Relaxed structures from a DFT study of B on Si's site at the Si core of the basal 30° Shockley partial in SiC (P63mc)

They can include metastable forms and reference structures, such as a clean host or a free molecule. Learned potentials proposed many of the starting structures, and made any amorphous part.

The defect in the dipole's cell (BC448Si447, charge -1), relaxed in r2SCAN:
896
Lattice="19.1785 -20.1684 -0.681 18.2296 20.1684 0.7312 0 0 12.3107" pbc="T T T"
Si 11.87 0.264 0.047
Si 20.826 -2.196 0.134
C 15.398 -0.33 0.087
Si 27.582 0.557 0.123
C 17.266 -17.957 0.193
Si 20.831 -17.333 0.196
C 20.886 -15.442 0.25
C 20.899 -5.351 0.242
Si 19.109 -4.727 0.229
C 19.056 -2.832 0.159
C 24.433 -2.799 0.183
Si 15.495 -2.219 0.194
Si 26.211 -2.128 0.202
C 15.551 -15.435 0.287
Si 19.11 -14.809 0.261
C 19.14 -12.913 0.291
C 24.501 -12.926 0.314
Si 15.582 -12.29 0.326
Si 20.924 -12.289 0.292
C 15.592 -10.404 0.326
C 20.932 -10.397 0.303
Si 17.369 -9.772 0.303
Si 22.714 -9.759 0.324
C 17.363 -7.879 0.285
C 22.707 -7.859 0.318
Si 15.583 -7.262 0.299
Si 20.92 -7.241 0.284
C 15.564 -5.376 0.272
Si 13.783 -4.757 0.312
Si 24.476 -4.69 0.278
C 13.744 -2.863 0.276
Si 10.25 -2.319 0.337
C 13.805 -12.905 0.365
C 10.257 -10.394 0.428
C 26.288 -10.402 0.384
Si 12.036 -9.778 0.376
C 12.033 -7.894 0.357
Si 10.253 -7.288 0.418
Si 26.285 -7.206 0.392
C 10.249 -5.415 0.422
C 26.28 -5.299 0.358
Si 28.07 -9.764 0.451
C 28.066 -7.854 0.477
Si 8.479 -4.787 0.496
Si 29.889 -4.684 0.548
C 8.486 -2.907 0.536
C 31.669 -5.346 0.598
C 29.93 -2.79 0.612
Si 8.666 0.247 0.592
C 3.218 -2.845 0.666
Si 4.996 -2.222 0.651
Si 31.739 -2.185 0.694
C 5.071 -0.328 0.749
C 31.862 -0.294 0.846
Si 3.321 0.312 0.777
Si 35.411 0.321 0.84
Si 30.108 0.348 0.94
C 3.423 2.203 0.874
Si 7.049 2.788 0.938
C 8.847 2.115 0.989
C 30.203 2.246 1.027
Si 33.732 2.843 0.964
C 7.089 4.685 0.996
Si 5.302 5.339 0.965
Si 7.111 7.863 1.041
Si 10.698 5.298 1.123
Si 32.013 5.371 1.071
C 10.69 7.212 1.124
Si 28.465 2.938 1.169
C 28.489 4.813 1.168
Si 26.714 5.409 1.243
C 26.709 7.292 1.232
Si 12.473 7.855 1.206
Si 28.487 7.897 1.174
C 12.464 9.754 1.216
Si 24.927 10.395 1.228
C 24.928 12.279 1.223
Si 12.469 12.929 1.249
C 24.998 2.25 1.312
C 12.498 4.684 1.259
C 23.184 4.751 1.321
Si 16.08 5.349 1.328
Si 21.41 5.369 1.343
C 16.053 7.246 1.284
C 21.385 7.263 1.31
Si 17.829 7.876 1.305
Si 23.157 7.891 1.285
C 17.818 9.765 1.293
C 23.15 9.774 1.266
Si 14.247 10.392 1.262
Si 19.597 10.398 1.293
C 14.251 12.292 1.282
C 19.602 12.292 1.3
Si 17.826 12.916 1.309
Si 23.158 12.906 1.27
C 17.85 14.805 1.34
C 23.173 14.791 1.301
Si 16.077 15.44 1.339
Si 21.408 15.43 1.337
C 14.342 2.189 1.423
C 19.709 2.216 1.428
Si 12.526 2.786 1.354
Si 17.923 2.836 1.427
Si 23.235 2.859 1.372
C 17.867 4.726 1.359
C 16.128 17.335 1.401
Si 17.917 17.964 1.418
C 23.368 -0.289 1.53
Si 19.817 0.32 1.535
Si 25.133 0.352 1.466
C 17.997 19.859 1.496
C 18.064 -0.321 1.575
Si 14.456 0.298 1.601
C 19.928 -17.959 1.721
Si 18.161 -17.33 1.74
C 16.397 -2.846 1.732
C 21.737 -2.818 1.695
Si 18.156 -2.209 1.686
Si 23.514 -2.168 1.69
C 12.665 -0.352 1.695
C 18.214 -15.439 1.794
Si 16.442 -14.807 1.825
Si 21.79 -14.815 1.798
C 21.818 -12.916 1.829
Si 18.25 -12.29 1.835
C 18.26 -10.401 1.84
Si 20.039 -9.766 1.839
C 14.695 -7.882 1.847
C 20.031 -7.87 1.825
Si 18.249 -7.252 1.817
C 18.227 -5.364 1.78
C 23.585 -5.329 1.821
Si 16.444 -4.739 1.793
Si 21.788 -4.711 1.775
C 27.203 -2.726 1.808
Si 12.83 -2.235 1.808
C 16.47 -12.913 1.855
Si 12.921 -12.28 1.915
Si 23.605 -12.292 1.851
C 12.927 -10.4 1.907
C 23.61 -10.395 1.869
Si 14.701 -9.774 1.867
Si 25.394 -9.756 1.914
C 25.388 -7.846 1.92
Si 12.913 -7.269 1.884
Si 23.6 -7.223 1.862
C 12.895 -5.38 1.867
Si 11.114 -4.76 1.944
Si 27.19 -4.643 1.904
Si 9.364 -9.779 1.975
C 9.362 -7.901 1.962
Si 7.589 -7.279 2.022
Si 28.964 -7.217 2.034
C 7.597 -5.402 2.045
C 11.068 -2.833 1.951
C 28.973 -5.316 2.051
Si 5.837 -4.751 2.105
Si 7.664 -2.26 2.117
Si 29.017 -2.1 2.143
Si 32.576 -4.717 2.16
C 5.875 -2.857 2.164
C 32.627 -2.823 2.228
Si 2.344 -2.209 2.216
C 7.825 -0.368 2.196
Si 34.423 -2.199 2.267
C 2.416 -0.314 2.294
Si 0.661 0.319 2.317
Si 6.023 0.287 2.278
B 27.639 0.589 2.305
C 34.512 -0.305 2.367
C 29.126 -0.222 2.441
Si 32.745 0.329 2.404
C 6.124 2.175 2.445
Si 4.341 2.82 2.43
C 32.841 2.22 2.498
C 4.393 4.713 2.488
Si 9.781 2.727 2.62
Si 31.083 2.857 2.567
C 9.791 4.646 2.626
C 31.124 4.749 2.616
Si 8 5.311 2.56
C 8.008 7.222 2.585
C 27.621 2.245 2.68
Si 29.364 5.406 2.694
C 29.376 7.29 2.704
Si 9.792 7.852 2.653
C 9.787 9.756 2.68
Si 11.569 10.396 2.746
Si 25.886 2.879 2.813
C 25.836 4.772 2.795
Si 13.397 5.33 2.8
Si 24.065 5.383 2.843
C 13.375 7.231 2.761
C 24.046 7.275 2.82
Si 15.155 7.867 2.811
Si 20.496 7.882 2.846
Si 25.82 7.896 2.777
C 15.143 9.76 2.807
C 20.486 9.77 2.83
C 25.815 9.774 2.759
Si 16.925 10.395 2.829
Si 22.263 10.4 2.809
C 11.568 12.302 2.772
C 16.93 12.292 2.843
C 22.267 12.289 2.811
Si 15.15 12.918 2.831
Si 20.494 12.914 2.839
C 11.608 2.135 2.897
C 22.36 2.23 2.929
C 15.192 4.713 2.868
C 20.529 4.735 2.893
Si 18.749 5.359 2.89
C 18.722 7.255 2.85
C 15.175 14.809 2.862
C 20.515 14.801 2.87
Si 18.746 15.436 2.888
C 18.792 17.33 2.946
C 26.171 -0.19 2.954
Si 22.465 0.334 3.043
C 17.04 2.206 2.976
Si 15.242 2.823 2.95
Si 20.585 2.845 2.952
C 15.407 -0.334 3.132
C 20.709 -0.309 3.093
Si 17.155 0.31 3.089
C 19.055 -2.832 3.239
Si 20.823 -2.195 3.212
C 17.266 -17.957 3.27
Si 20.832 -17.333 3.272
C 20.886 -15.442 3.327
Si 19.11 -14.81 3.338
C 15.564 -5.376 3.346
C 20.899 -5.351 3.321
Si 19.109 -4.727 3.308
C 13.745 -2.867 3.333
C 24.466 -2.768 3.258
Si 15.495 -2.223 3.258
Si 26.264 -2.059 3.263
Si 11.794 0.254 3.296
C 15.551 -15.435 3.364
C 13.806 -12.906 3.442
C 19.14 -12.914 3.369
C 24.499 -12.923 3.392
Si 15.583 -12.29 3.402
Si 20.924 -12.289 3.369
C 15.592 -10.405 3.4
C 20.932 -10.397 3.38
Si 17.368 -9.772 3.379
Si 22.714 -9.76 3.401
C 12.033 -7.895 3.434
C 17.363 -7.879 3.361
C 22.706 -7.86 3.395
Si 15.583 -7.262 3.376
Si 20.92 -7.241 3.362
C 26.285 -5.297 3.434
Si 13.784 -4.759 3.384
Si 24.49 -4.672 3.353
C 10.256 -10.393 3.505
C 26.288 -10.402 3.462
Si 12.036 -9.779 3.452
Si 28.071 -9.764 3.528
Si 10.253 -7.29 3.486
Si 26.286 -7.204 3.469
C 10.248 -5.417 3.492
C 28.067 -7.853 3.554
Si 8.476 -4.792 3.585
Si 29.887 -4.682 3.62
C 8.474 -2.918 3.646
Si 10.229 -2.317 3.598
C 31.667 -5.345 3.674
C 3.218 -2.844 3.738
C 29.925 -2.783 3.684
Si 4.997 -2.222 3.72
Si 31.733 -2.178 3.77
C 5.08 -0.327 3.792
Si 3.325 0.312 3.835
Si 8.593 0.262 3.841
C 31.823 -0.288 3.922
Si 35.413 0.321 3.915
C 3.426 2.202 3.949
Si 30.034 0.356 3.972
Si 7.035 2.803 4.023
Si 33.732 2.844 4.039
Si 5.298 5.344 4.043
C 8.812 2.138 4.086
C 30.198 2.239 4.109
C 7.081 4.695 4.076
Si 32.013 5.37 4.147
Si 7.111 7.863 4.118
C 10.218 -0.507 4.16
Si 28.452 2.882 4.195
C 28.478 4.779 4.236
Si 10.7 5.298 4.197
C 10.69 7.212 4.2
Si 28.485 7.899 4.25
C 12.504 4.688 4.33
Si 26.713 5.401 4.314
C 26.709 7.288 4.309
Si 12.473 7.854 4.283
C 12.464 9.754 4.294
C 23.15 9.774 4.343
Si 14.247 10.392 4.339
Si 24.927 10.396 4.304
C 24.929 12.28 4.3
Si 12.469 12.93 4.326
Si 23.158 12.907 4.345
C 25.005 2.262 4.385
Si 12.539 2.796 4.426
Si 23.237 2.86 4.443
C 17.866 4.725 4.437
C 23.185 4.751 4.398
Si 16.078 5.348 4.406
Si 21.41 5.37 4.418
C 16.052 7.245 4.362
C 21.385 7.264 4.387
Si 17.829 7.875 4.382
Si 23.157 7.891 4.36
C 17.817 9.765 4.37
Si 19.597 10.398 4.37
C 14.251 12.293 4.36
C 19.602 12.292 4.378
Si 17.826 12.916 4.386
C 17.851 14.805 4.418
C 23.173 14.791 4.374
Si 16.077 15.44 4.416
Si 21.408 15.431 4.412
Si 25.166 0.371 4.46
C 14.359 2.191 4.495
C 19.707 2.215 4.506
Si 17.92 2.834 4.505
C 16.129 17.334 4.478
Si 17.917 17.964 4.495
C 23.389 -0.283 4.578
Si 19.806 0.32 4.613
C 17.997 19.859 4.575
C 18.046 -0.319 4.655
Si 14.54 0.297 4.663
C 19.93 -17.96 4.798
Si 18.162 -17.331 4.817
Si 21.79 -4.71 4.85
C 16.386 -2.842 4.811
C 21.742 -2.815 4.768
Si 18.149 -2.208 4.764
Si 23.52 -2.163 4.755
C 12.849 -0.367 4.751
C 18.214 -15.44 4.872
Si 16.442 -14.808 4.903
Si 21.787 -14.811 4.876
C 16.469 -12.913 4.933
C 21.817 -12.913 4.907
Si 18.25 -12.29 4.913
Si 23.605 -12.292 4.929
C 18.259 -10.402 4.918
C 23.61 -10.395 4.947
Si 14.706 -9.78 4.945
Si 20.038 -9.767 4.916
C 14.705 -7.895 4.925
C 20.03 -7.871 4.902
Si 18.247 -7.252 4.894
Si 23.6 -7.223 4.935
C 12.928 -5.42 4.945
C 18.224 -5.363 4.858
C 23.587 -5.329 4.89
Si 16.439 -4.737 4.871
C 27.203 -2.725 4.894
Si 12.876 -2.262 4.881
Si 12.92 -12.281 4.991
C 12.927 -10.4 4.984
Si 25.394 -9.756 4.991
C 9.365 -7.893 5.041
C 25.389 -7.845 4.997
Si 12.93 -7.289 4.961
Si 11.155 -4.839 5.018
Si 27.189 -4.645 4.978
C 11.168 -3.009 5.02
Si 9.366 -9.776 5.053
Si 7.588 -7.281 5.101
Si 28.965 -7.217 5.11
C 7.589 -5.407 5.126
C 28.974 -5.315 5.127
Si 5.828 -4.757 5.184
Si 32.577 -4.718 5.235
C 5.842 -2.87 5.243
Si 7.601 -2.252 5.199
Si 29.019 -2.137 5.222
C 32.629 -2.823 5.301
Si 2.351 -2.209 5.294
Si 34.424 -2.199 5.341
C 7.614 -0.358 5.296
C 2.434 -0.313 5.37
C 34.512 -0.304 5.437
Si 0.668 0.317 5.394
Si 5.927 0.303 5.369
C 29.157 -0.26 5.525
Si 32.749 0.331 5.462
C 6.1 2.188 5.525
Si 4.331 2.832 5.51
C 32.841 2.22 5.572
Si 31.083 2.857 5.636
C 4.387 4.721 5.566
Si 8.002 5.311 5.637
Si 9.8 2.74 5.688
C 9.797 4.653 5.703
C 31.123 4.748 5.691
C 8.008 7.223 5.663
Si 9.793 7.851 5.731
C 27.59 2.367 5.779
Si 29.363 5.404 5.756
C 13.374 7.229 5.839
C 29.374 7.287 5.775
C 9.787 9.756 5.757
C 25.816 9.776 5.836
Si 11.569 10.396 5.823
C 11.569 12.302 5.85
C 10.245 -0.516 5.9
Si 25.839 2.922 5.895
C 15.191 4.713 5.949
C 25.822 4.795 5.877
Si 13.395 5.326 5.881
Si 24.054 5.395 5.921
C 18.722 7.255 5.928
C 24.042 7.282 5.898
Si 15.154 7.866 5.889
Si 20.496 7.882 5.923
Si 25.819 7.898 5.852
C 15.143 9.759 5.884
C 20.486 9.77 5.907
Si 16.925 10.395 5.907
Si 22.263 10.4 5.887
C 16.93 12.291 5.92
C 22.268 12.291 5.889
Si 15.15 12.918 5.908
Si 20.495 12.915 5.917
C 15.176 14.809 5.939
C 20.517 14.802 5.948
C 25.95 -0.286 6.045
C 11.639 2.154 5.956
C 22.365 2.23 6.005
Si 15.239 2.822 6.031
Si 20.586 2.845 6.028
C 20.531 4.735 5.97
Si 18.75 5.359 5.967
Si 18.747 15.437 5.966
C 18.795 17.332 6.024
Si 22.476 0.336 6.105
Si 27.588 0.551 6.144
C 17.038 2.206 6.057
C 15.399 -0.33 6.243
C 20.718 -0.31 6.162
Si 11.87 0.264 6.202
Si 17.151 0.311 6.186
C 17.264 -17.957 6.347
C 19.057 -2.832 6.313
C 24.435 -2.798 6.338
Si 15.495 -2.219 6.349
Si 20.826 -2.197 6.286
Si 26.213 -2.132 6.347
Si 20.831 -17.333 6.351
C 15.548 -15.436 6.441
C 20.885 -15.442 6.405
Si 19.11 -14.81 6.416
C 19.14 -12.913 6.447
Si 20.924 -12.289 6.447
C 17.362 -7.879 6.44
Si 20.92 -7.241 6.438
C 15.563 -5.376 6.427
C 20.9 -5.351 6.396
Si 19.109 -4.727 6.384
Si 24.476 -4.69 6.432
C 13.744 -2.863 6.431
C 13.804 -12.906 6.52
C 24.501 -12.926 6.47
Si 15.582 -12.291 6.481
C 15.592 -10.405 6.481
C 20.932 -10.397 6.458
C 26.288 -10.402 6.539
Si 12.036 -9.779 6.531
Si 17.368 -9.773 6.458
Si 22.714 -9.759 6.478
C 12.033 -7.894 6.512
C 22.707 -7.859 6.471
Si 15.583 -7.262 6.454
Si 26.286 -7.205 6.546
C 26.282 -5.296 6.512
Si 13.783 -4.757 6.467
Si 10.25 -2.319 6.493
C 10.257 -10.395 6.582
Si 28.071 -9.764 6.606
C 28.067 -7.852 6.632
Si 10.253 -7.288 6.573
C 10.249 -5.415 6.577
Si 8.479 -4.787 6.651
Si 29.892 -4.692 6.698
C 8.486 -2.907 6.691
Si 8.666 0.247 6.747
C 31.671 -5.348 6.752
C 3.217 -2.845 6.821
C 29.938 -2.799 6.761
Si 4.996 -2.222 6.806
Si 31.747 -2.188 6.846
C 5.071 -0.328 6.904
Si 3.321 0.312 6.933
C 31.874 -0.296 6.994
Si 35.408 0.321 6.991
C 3.423 2.203 7.029
Si 30.134 0.343 7.067
C 8.847 2.115 7.145
Si 7.049 2.788 7.094
Si 33.73 2.842 7.116
Si 5.302 5.339 7.12
C 30.199 2.241 7.183
C 7.089 4.685 7.152
Si 32.01 5.37 7.225
Si 7.111 7.863 7.196
Si 28.475 2.964 7.297
C 28.488 4.823 7.319
Si 10.699 5.298 7.278
C 10.69 7.212 7.28
Si 28.487 7.896 7.327
C 12.498 4.684 7.414
Si 26.709 5.414 7.395
C 16.053 7.246 7.439
C 26.708 7.294 7.387
Si 12.473 7.855 7.361
Si 23.156 7.893 7.439
C 12.464 9.754 7.371
C 17.818 9.765 7.448
C 23.149 9.775 7.421
Si 14.248 10.392 7.417
Si 19.597 10.398 7.448
Si 24.927 10.395 7.383
C 14.252 12.292 7.437
C 24.928 12.279 7.379
Si 12.471 12.927 7.403
Si 23.158 12.907 7.425
C 25 2.251 7.471
Si 12.526 2.786 7.51
Si 23.229 2.862 7.526
C 17.867 4.726 7.514
C 23.183 4.752 7.477
Si 16.08 5.349 7.483
Si 21.408 5.37 7.498
C 21.384 7.264 7.465
Si 17.829 7.876 7.46
C 19.602 12.292 7.455
Si 17.826 12.916 7.464
C 17.85 14.806 7.495
C 23.173 14.791 7.456
Si 16.076 15.441 7.494
Si 21.408 15.43 7.492
Si 25.08 0.35 7.589
C 14.342 2.189 7.578
C 19.71 2.216 7.583
Si 17.923 2.836 7.582
C 16.127 17.336 7.555
Si 17.916 17.964 7.572
C 17.994 19.86 7.65
C 18.066 -0.321 7.729
C 23.346 -0.297 7.68
Si 19.817 0.32 7.689
C 21.733 -2.821 7.849
Si 18.156 -2.209 7.841
Si 23.507 -2.179 7.842
C 12.665 -0.352 7.85
Si 14.456 0.298 7.756
C 19.927 -17.959 7.876
Si 18.16 -17.33 7.895
C 18.213 -15.44 7.949
C 18.227 -5.364 7.935
Si 16.444 -4.739 7.948
Si 21.785 -4.715 7.929
C 16.397 -2.846 7.887
Si 16.441 -14.808 7.98
Si 21.79 -14.815 7.953
C 16.47 -12.914 8.01
C 21.818 -12.916 7.984
Si 18.25 -12.291 7.99
Si 23.605 -12.292 8.006
C 18.26 -10.402 7.995
C 23.61 -10.395 8.024
Si 14.701 -9.774 8.023
Si 20.039 -9.767 7.994
C 14.695 -7.882 8.003
C 20.031 -7.871 7.979
Si 12.913 -7.268 8.039
Si 18.249 -7.252 7.972
Si 23.599 -7.227 8.016
C 12.895 -5.38 8.023
C 23.583 -5.333 7.973
C 27.207 -2.721 7.972
Si 12.83 -2.235 7.963
Si 12.921 -12.28 8.07
C 12.927 -10.4 8.062
Si 9.365 -9.779 8.13
Si 25.394 -9.757 8.069
C 9.362 -7.901 8.117
C 25.388 -7.846 8.075
Si 11.114 -4.76 8.099
Si 27.191 -4.649 8.059
C 11.068 -2.833 8.106
Si 7.589 -7.279 8.178
Si 28.965 -7.219 8.189
C 7.597 -5.402 8.201
C 28.975 -5.316 8.207
Si 5.837 -4.751 8.261
Si 32.577 -4.718 8.316
C 5.875 -2.857 8.319
Si 7.664 -2.26 8.273
Si 29.049 -2.155 8.303
C 32.628 -2.823 8.385
Si 2.343 -2.209 8.371
Si 34.424 -2.199 8.423
C 7.825 -0.368 8.351
C 2.415 -0.313 8.449
Si 6.023 0.287 8.433
C 34.514 -0.305 8.523
Si 0.659 0.319 8.472
Si 27.633 0.549 8.507
C 29.272 -0.293 8.618
Si 32.75 0.329 8.561
C 6.124 2.175 8.6
Si 4.341 2.82 8.585
C 4.393 4.713 8.643
C 32.84 2.219 8.653
Si 31.084 2.856 8.726
Si 8 5.311 8.715
C 8.008 7.222 8.74
Si 9.781 2.727 8.775
C 9.791 4.646 8.781
C 31.123 4.748 8.772
Si 9.792 7.852 8.808
C 9.787 9.757 8.835
C 27.62 2.367 8.865
Si 29.365 5.41 8.852
C 13.375 7.231 8.916
C 29.375 7.291 8.859
Si 25.819 7.899 8.933
C 25.815 9.775 8.914
Si 11.569 10.395 8.901
C 11.569 12.302 8.928
Si 25.853 2.913 8.982
C 15.192 4.713 9.023
C 20.529 4.735 9.049
C 25.827 4.789 8.953
Si 13.397 5.33 8.955
Si 18.749 5.36 9.046
Si 24.057 5.393 9
C 18.721 7.255 9.006
C 24.043 7.281 8.976
Si 15.155 7.866 8.966
Si 20.495 7.883 9.001
C 15.144 9.759 8.962
C 20.486 9.77 8.985
Si 16.925 10.395 8.984
Si 22.263 10.4 8.965
C 16.931 12.292 8.998
C 22.267 12.29 8.967
Si 15.151 12.917 8.986
Si 20.494 12.914 8.995
C 15.176 14.809 9.018
C 20.515 14.801 9.026
Si 18.746 15.436 9.043
C 26.054 -0.248 9.146
C 11.608 2.135 9.052
C 17.041 2.206 9.131
C 22.36 2.23 9.086
Si 15.243 2.823 9.106
Si 20.583 2.846 9.108
C 18.791 17.33 9.101
C 20.706 -0.311 9.249
Si 17.157 0.31 9.244
Si 22.458 0.335 9.204
C 15.408 -0.334 9.287
C 17.266 -17.957 9.425
Si 20.832 -17.333 9.427
C 19.053 -2.833 9.394
C 24.449 -2.787 9.415
Si 15.495 -2.223 9.414
Si 20.821 -2.197 9.368
Si 26.239 -2.114 9.438
C 15.55 -15.435 9.519
C 20.886 -15.442 9.482
Si 19.11 -14.81 9.493
C 19.14 -12.914 9.524
C 24.499 -12.923 9.547
Si 20.924 -12.289 9.524
C 20.932 -10.398 9.535
Si 17.369 -9.772 9.535
C 17.363 -7.879 9.516
Si 15.584 -7.262 9.532
Si 20.92 -7.242 9.517
C 15.565 -5.376 9.502
C 20.898 -5.353 9.476
Si 13.785 -4.759 9.54
Si 19.108 -4.727 9.463
Si 24.481 -4.686 9.51
C 13.745 -2.867 9.488
Si 11.794 0.254 9.451
C 13.805 -12.905 9.598
Si 15.583 -12.29 9.557
C 15.592 -10.404 9.556
C 26.288 -10.402 9.617
Si 12.036 -9.778 9.608
Si 22.714 -9.761 9.557
C 12.033 -7.894 9.589
C 22.706 -7.862 9.55
Si 10.253 -7.29 9.641
Si 26.285 -7.207 9.624
C 10.248 -5.417 9.648
C 26.283 -5.299 9.589
C 10.257 -10.393 9.661
Si 28.071 -9.764 9.684
C 28.067 -7.854 9.71
Si 8.476 -4.792 9.74
C 31.67 -5.348 9.831
Si 29.89 -4.693 9.784
C 8.474 -2.918 9.802
Si 10.229 -2.317 9.753
C 3.218 -2.844 9.893
C 29.931 -2.799 9.854
Si 4.997 -2.222 9.875
Si 31.74 -2.183 9.934
C 5.08 -0.327 9.948
Si 3.325 0.312 9.99
Si 8.593 0.262 9.997
C 31.849 -0.291 10.094
Si 35.413 0.321 10.073
C 3.425 2.202 10.104
Si 30.081 0.352 10.183
C 8.812 2.138 10.241
Si 7.035 2.803 10.179
Si 33.732 2.843 10.196
C 7.081 4.695 10.231
Si 5.298 5.344 10.198
C 10.218 -0.507 10.315
C 30.201 2.24 10.27
Si 32.013 5.371 10.304
Si 7.111 7.863 10.274
Si 28.465 2.912 10.402
C 28.483 4.795 10.404
Si 10.7 5.298 10.352
C 10.69 7.212 10.356
Si 12.473 7.854 10.439
Si 28.487 7.9 10.407
C 12.464 9.754 10.449
C 25.003 2.261 10.547
C 12.504 4.688 10.485
Si 26.712 5.408 10.476
C 16.052 7.245 10.517
C 21.384 7.264 10.542
C 26.709 7.292 10.465
Si 17.829 7.875 10.538
Si 23.156 7.894 10.517
C 17.817 9.765 10.526
C 23.15 9.775 10.499
Si 14.248 10.392 10.495
Si 19.597 10.398 10.526
Si 24.927 10.397 10.46
C 14.252 12.292 10.515
C 19.602 12.292 10.533
C 24.929 12.28 10.455
Si 12.47 12.927 10.482
Si 17.826 12.916 10.542
Si 23.158 12.907 10.501
C 23.173 14.791 10.529
Si 12.539 2.796 10.581
Si 23.231 2.862 10.604
C 17.866 4.725 10.592
C 23.183 4.753 10.554
Si 16.078 5.348 10.562
Si 21.408 5.371 10.575
C 17.851 14.805 10.573
Si 16.077 15.44 10.572
Si 21.408 15.431 10.568
C 16.129 17.334 10.634
C 23.375 -0.287 10.744
Si 25.135 0.369 10.668
C 14.359 2.191 10.65
C 19.707 2.215 10.662
Si 17.92 2.834 10.661
Si 17.917 17.964 10.651
C 17.997 19.859 10.731
C 18.047 -0.32 10.811
Si 14.54 0.297 10.818
Si 19.807 0.319 10.772
C 21.737 -2.818 10.924
Si 18.149 -2.208 10.92
Si 23.513 -2.17 10.918
C 12.849 -0.367 10.906
C 19.931 -17.96 10.954
Si 18.162 -17.331 10.973
C 18.214 -15.44 11.027
Si 21.787 -14.811 11.032
Si 18.247 -7.252 11.05
C 18.224 -5.363 11.014
C 23.584 -5.334 11.048
Si 16.439 -4.737 11.026
Si 21.788 -4.713 11.007
C 16.386 -2.842 10.966
Si 12.876 -2.262 11.037
Si 16.442 -14.807 11.058
C 16.47 -12.913 11.088
C 21.816 -12.913 11.062
Si 12.921 -12.28 11.147
Si 18.25 -12.29 11.068
Si 23.605 -12.292 11.085
C 12.928 -10.399 11.14
C 18.259 -10.401 11.073
C 23.61 -10.395 11.103
Si 14.706 -9.779 11.1
Si 20.038 -9.767 11.072
Si 25.394 -9.757 11.147
C 14.706 -7.895 11.08
C 20.03 -7.871 11.058
Si 12.93 -7.288 11.117
Si 23.599 -7.227 11.092
C 12.928 -5.42 11.1
Si 27.187 -4.651 11.138
C 27.195 -2.73 11.053
Si 9.366 -9.775 11.209
C 9.365 -7.893 11.196
C 25.388 -7.847 11.152
Si 11.155 -4.839 11.173
C 11.168 -3.009 11.176
Si 7.588 -7.281 11.257
Si 28.964 -7.219 11.268
C 7.589 -5.407 11.281
C 28.972 -5.319 11.287
Si 5.828 -4.757 11.339
Si 32.578 -4.719 11.394
C 5.842 -2.87 11.398
Si 7.601 -2.252 11.354
Si 2.351 -2.209 11.449
Si 29.015 -2.131 11.389
C 32.631 -2.825 11.462
Si 34.425 -2.199 11.5
C 7.614 -0.358 11.451
C 2.434 -0.313 11.526
Si 0.669 0.317 11.549
Si 5.927 0.303 11.524
C 34.518 -0.305 11.599
Si 32.757 0.33 11.634
C 29.142 -0.252 11.695
C 6.099 2.188 11.68
C 32.845 2.221 11.731
Si 4.331 2.832 11.665
C 4.387 4.721 11.721
Si 9.8 2.74 11.843
Si 31.088 2.86 11.803
C 31.126 4.751 11.848
Si 8.002 5.311 11.792
C 8.008 7.223 11.818
C 27.589 2.359 11.949
C 9.797 4.653 11.858
Si 29.366 5.408 11.925
C 29.376 7.29 11.935
Si 9.793 7.851 11.886
C 9.787 9.756 11.913
C 25.823 4.796 12.033
Si 13.395 5.326 12.036
C 13.374 7.229 11.995
Si 15.154 7.866 12.044
Si 25.819 7.898 12.01
C 15.143 9.759 12.04
C 25.816 9.777 11.991
Si 11.569 10.395 11.979
Si 22.263 10.4 12.043
C 11.568 12.302 12.006
C 22.268 12.291 12.044
C 10.245 -0.516 12.055
C 11.639 2.154 12.111
Si 25.844 2.921 12.063
C 15.19 4.713 12.104
C 20.53 4.735 12.126
Si 18.75 5.359 12.123
Si 24.055 5.396 12.079
C 18.722 7.255 12.083
C 24.042 7.283 12.053
Si 20.496 7.883 12.079
C 20.486 9.77 12.063
Si 16.925 10.394 12.062
C 16.93 12.291 12.076
Si 15.15 12.917 12.064
Si 20.495 12.915 12.072
C 15.176 14.808 12.096
C 20.517 14.802 12.103
Si 18.747 15.437 12.121
C 25.959 -0.286 12.215
C 17.037 2.206 12.213
C 22.363 2.23 12.163
Si 15.239 2.822 12.186
Si 20.586 2.845 12.185
C 18.795 17.331 12.179
C 20.718 -0.309 12.323
Si 17.151 0.311 12.342
Si 22.478 0.335 12.277
